Relaxed structures from a DFT study of the reaction N-H* + MoCl5 → N-MoCl4* + HCl (first ligand exchange) on β-Si3N4(0001) with 6.0 NH2 and 6.0 NH per nm²

They can include metastable forms and reference structures, such as a clean host or a free molecule. Learned potentials proposed many of the starting structures, and made any amorphous part.

A slab (Cl4H44MoN69Si45, net moment 1 μB), relaxed in r2SCAN+rVV10 with the first 60 atoms held:
163
Lattice="13.1581 0 0 -6.5791 11.3953 0 0 0 25" pbc="T T F"
H 10.907 0.976 6
H 6.859 1.361 6
H 1.971 1.461 6
H 4.328 4.775 6
H 0.28 5.159 6
H 8.55 5.26 6
H -2.251 8.573 6
H 6.859 8.958 6
H 1.971 9.058 6
H 4.546 1.866 6.36
H -0.657 2.727 6.36
H 9.268 3.005 6.359
H -2.033 5.664 6.36
H 5.922 6.525 6.36
H 2.69 6.803 6.359
H 4.546 9.463 6.36
H -0.657 10.323 6.36
H -3.89 10.602 6.359
N 8.772 0 7.197
Si 10.487 0.212 7.197
Si 7.731 1.378 7.197
Si 1.52 2.207 7.197
N -0.203 2.392 7.197
N 4.609 2.426 7.197
N 8.752 2.779 7.197
N 2.193 3.798 7.197
Si 3.908 4.011 7.197
Si 1.152 5.177 7.197
Si 8.099 6.006 7.197
N -1.97 6.225 7.197
N 6.376 6.19 7.197
N 2.173 6.577 7.197
N -4.386 7.597 7.197
Si -2.672 7.809 7.197
Si 7.731 8.975 7.197
Si 1.52 9.804 7.197
N -0.203 9.989 7.197
N 4.609 10.023 7.197
N -4.406 10.375 7.197
N 4.386 0 8.649
N 10.985 1.02 8.649
N 1.97 1.372 8.649
N 6.782 1.406 8.649
Si 5.059 1.591 8.649
Si -1.152 2.42 8.649
Si 9.251 3.586 8.649
N -2.193 3.798 8.649
N 4.406 4.818 8.649
N 0.203 5.205 8.649
N 8.549 5.171 8.649
Si -1.52 5.39 8.649
Si 5.427 6.218 8.649
Si 2.672 7.384 8.649
N 4.386 7.597 8.649
N -2.173 8.617 8.649
N 1.97 8.969 8.649
N 6.782 9.003 8.649
Si 5.059 9.188 8.649
Si -1.152 10.017 8.649
Si -3.908 11.183 8.649
Si 10.493 0.202 10.106
Si 7.738 1.392 10.105
Si 1.504 2.205 10.102
N -0.219 2.397 10.096
N 4.618 2.418 10.097
N 8.763 2.79 10.094
N 2.189 3.8 10.124
Si 3.91 3.998 10.099
Si 1.152 5.179 10.099
Si 8.09 6.008 10.102
N -1.962 6.215 10.091
N 6.362 6.186 10.092
N 2.187 6.583 10.105
N -4.386 7.599 10.12
Si -2.667 7.802 10.103
Si 7.741 8.99 10.103
Si 1.5 9.81 10.095
N -0.219 9.986 10.098
N 4.611 10.005 10.1
N -4.398 10.393 10.095
N 2.192 11.391 10.125
Si 2.705 7.429 11.512
N 4.389 0.006 11.649
N 10.989 1.002 11.558
N 1.961 1.386 11.554
N 6.798 1.425 11.554
Si 5.083 1.59 11.56
Si -1.167 2.406 11.559
Si 9.243 3.602 11.56
N -2.194 3.799 11.646
N 4.379 4.824 11.551
N 0.209 5.236 11.555
N 8.535 5.177 11.551
Si -1.525 5.39 11.555
Si 5.431 6.2 11.555
N -2.169 8.602 11.552
N 1.943 8.961 11.562
N 6.801 9.019 11.556
Si 5.091 9.197 11.566
Si -1.169 10.006 11.561
Si -3.91 11.204 11.559
N 4.4 7.597 11.651
N -0.146 2.426 12.928
N 4.584 2.469 12.94
N 8.741 2.74 12.942
N 6.428 6.212 12.934
N -2.022 6.26 12.933
N -0.157 10.006 12.94
N 4.555 10.055 12.936
N -4.411 10.34 12.938
Si 10.483 0.239 13.039
Si 7.709 1.382 13.038
Si 1.545 2.203 13.025
Si 3.912 4.024 13.02
Si 1.078 5.083 13.028
Si 8.126 6.009 13.021
N 2.183 6.554 13.014
Si -2.685 7.838 13.028
Si 7.732 8.969 13.027
Si 1.531 9.86 12.991
N 8.774 0.021 13.133
N 2.2 3.811 13.149
N -4.387 7.6 13.152
H 9.476 2.717 13.649
H -2.448 5.632 13.617
H 3.038 6.288 13.559
H 6.092 6.899 13.609
H 1.748 7.257 13.631
H -3.667 10.309 13.634
H 4.223 1.84 13.656
H -0.543 2.977 13.685
H 4.397 9.462 13.745
H -0.517 10.634 13.659
N 6.731 1.266 14.435
N 2.113 1.414 14.438
N 4.277 5.012 14.37
N 0.125 5.138 14.431
N 8.696 5.197 14.427
N -2.28 8.743 14.425
N 6.759 8.878 14.429
N 1.969 8.977 14.439
N 10.899 1.114 14.453
H -0.591 5.849 14.482
H 1.81 0.47 14.625
H 8.374 4.261 14.621
H 5.228 5.286 14.56
H 11.877 1.237 14.67
H 6.106 2.017 14.677
H -1.316 8.886 14.692
H 6.136 9.615 14.719
H 3.735 4.925 15.219
H 7.154 8.423 15.239
H 10.389 0.809 15.277
H 7.182 0.873 15.255
H 2.118 1.973 15.281
H 0.645 5.11 15.302
H 8.736 5.753 15.269
H -2.814 8.507 15.25
Mo 2.109 8.878 16.151
Cl 2.267 6.556 16.63
Cl 4.412 8.956 16.609
Cl 2.079 11.141 16.821
Cl -0.084 8.75 16.958
